Relaxed structures: Pm-3m VRh3(100) on Cmce Bi2TeO6(010)

2 cells of VRh3(100) on 1 of Bi2TeO6(010), with [01-1] along [100]; the film is strained by +0.8% and +0.6% in the plane and −0.5% along its normal. The learned potential PET-MAD placed the film on the substrate, for up to three pairs of terminations. DFT then relaxed up to 6 Å on each side of the interface, with the rest of the substrate held and the rest of the film rigid, and the same atoms of each slab alone.

The interface (12 Bi, 36 O, 24 Rh, 6 Te and 8 V atoms), relaxed in r2SCAN+rVV10:
86
Lattice="5.362 0 0 0 5.3732 0 0 0 53.76" pbc="T T F"
O 1.271 0.973 7.3
O 3.954 1.718 7.297
Bi 2.907 0.309 8.348
Bi 0.225 2.377 8.357
O 5.21 0.562 9.621
O 2.529 2.119 9.624
O 4.227 3.772 10.94
O 1.545 4.286 10.939
Te 5.325 0.004 11.431
Te 2.643 2.679 11.432
O 3.744 1.099 11.897
O 1.063 1.587 11.894
O 2.681 3.08 13.268
O 0 4.98 13.268
Bi 0 2.739 14.282
Bi 2.681 5.321 14.282
O 1.341 4.03 15.55
O 4.021 4.03 15.55
O 1.341 1.343 15.588
O 4.021 1.343 15.588
Bi 0 0.052 16.856
Bi 2.681 2.635 16.856
O 2.681 0.393 17.87
O 0 2.293 17.87
O 1.341 4.03 19.25
O 4.021 4.03 19.25
Te 2.681 0 19.692
Te 0 2.687 19.692
O 1.341 1.343 20.133
O 4.021 1.343 20.133
O 0 3.08 21.513
O 2.681 4.98 21.513
Bi 2.681 2.739 22.527
Bi 0 5.321 22.527
O 1.341 1.343 23.833
O 4.021 1.343 23.833
O 1.341 4.03 23.795
O 4.021 4.03 23.795
Bi 2.681 0.052 25.101
Bi 0 2.635 25.101
O 0 0.393 26.115
O 2.681 2.293 26.115
O 4.324 3.77 27.544
O 1.618 4.28 27.524
Te 0.037 0.004 27.948
Te 2.712 2.697 27.942
O 3.844 1.115 28.376
O 1.115 1.627 28.384
O 2.837 3.151 29.757
O 0.102 4.926 29.779
Bi 5.021 2.874 30.514
Bi 2.663 0.529 31.415
O 4.02 4.011 32.1
O 1.264 3.051 32.199
Rh 3.981 1.921 33.469
Rh 1.31 4.892 33.534
V 1.303 2.101 33.649
V 4.079 4.779 33.718
Rh 2.672 3.407 35.37
Rh 5.344 3.405 35.389
Rh 2.67 0.719 35.468
Rh 5.349 0.738 35.466
Rh 4.001 2.085 37.305
Rh 1.332 4.751 37.301
V 3.999 4.78 37.337
V 1.341 2.065 37.353
Rh 2.668 0.731 39.165
Rh 5.349 0.731 39.165
Rh 2.668 3.418 39.165
Rh 5.349 3.418 39.165
V 1.327 2.075 41.039
Rh 4.008 2.075 41.039
Rh 1.327 4.761 41.039
V 4.008 4.761 41.039
Rh 2.667 0.731 42.864
Rh 5.346 0.73 42.866
Rh 2.665 3.417 42.866
Rh 5.348 3.417 42.864
Rh 4.007 2.073 44.737
Rh 1.326 4.76 44.737
V 1.333 2.076 44.831
V 4.014 4.763 44.831
Rh 2.67 0.729 46.499
Rh 5.353 0.732 46.498
Rh 2.671 3.418 46.498
Rh 5.351 3.415 46.499

The strained slab of Pm-3m VRh3(100) alone (24 Rh and 8 V atoms), relaxed in r2SCAN+rVV10:
32
Lattice="5.362 0 0 0 5.3732 0 0 0 26.88" pbc="T T F"
Rh 3.871 2.268 6.943
Rh 1.466 4.625 6.943
V 1.393 2.174 7.21
V 3.955 4.724 7.212
Rh 5.353 0.762 8.69
Rh 2.671 0.761 8.831
Rh 2.671 3.448 8.947
Rh 5.352 3.448 8.854
Rh 4.034 2.078 10.735
Rh 1.308 4.818 10.735
V 1.308 2.076 10.797
V 4.037 4.822 10.796
Rh 2.671 0.762 12.597
Rh 5.353 0.762 12.597
Rh 2.671 3.448 12.597
Rh 5.353 3.448 12.597
V 1.331 2.105 14.472
Rh 4.012 2.105 14.472
Rh 1.331 4.792 14.472
V 4.012 4.792 14.472
Rh 2.67 0.761 16.297
Rh 5.35 0.76 16.299
Rh 2.669 3.447 16.299
Rh 5.351 3.448 16.297
Rh 4.011 2.103 18.17
Rh 1.329 4.79 18.17
V 1.337 2.106 18.263
V 4.018 4.793 18.263
Rh 2.673 0.759 19.932
Rh 5.356 0.762 19.931
Rh 2.675 3.449 19.931
Rh 5.354 3.446 19.932
